Relaxed point defects in RuPdAs6 (Pn-3)

Each is one defect in a periodic cell, named by the atoms that it adds and removes. Nearby atoms may have rearranged, and its site needn't be the most stable one. Unless it was free, the lattice is the bulk crystal's, which may come from another functional.

One interstitial H atom (As24HPd4Ru4), relaxed in r2SCAN+rVV10 with the lattice free:
33
Lattice="8.5449 -0.0162 0.0162 -0.0162 8.5449 0.0162 8.5449 8.5449 8.5773" pbc="T T T"
Ru 4.265 4.191 0.075
As 2.185 5.211 0.895
As 5.211 6.357 0.885
As 7.694 6.432 0.863
As 2.159 7.754 0.906
H 3.343 3.27 0.997
As 7.767 9.425 2.116
As 5.285 3.371 2.155
As 7.828 3.36 2.181
As 5.203 9.435 2.185
As 10.716 5.129 3.392
As 5.241 6.446 3.449
As 7.719 6.366 3.436
As 10.785 7.694 3.403
Pd 4.351 4.278 4.284
Ru 8.62 4.268 4.284
Ru 4.342 8.544 4.281
Pd 8.612 8.539 4.289
As 11.978 10.631 5.09
As 9.498 10.712 5.134
As 6.439 9.392 5.182
As 6.505 11.965 5.207
As 12.038 7.621 6.396
As 9.435 13.712 6.398
As 9.465 7.646 6.461
As 11.999 13.683 6.487
As 11.989 10.657 7.633
As 15.064 9.362 7.676
As 9.508 10.643 7.698
As 14.975 11.926 7.706
Ru 8.617 8.547 8.559
Pd 12.896 8.528 8.566
Pd 8.601 12.823 8.566
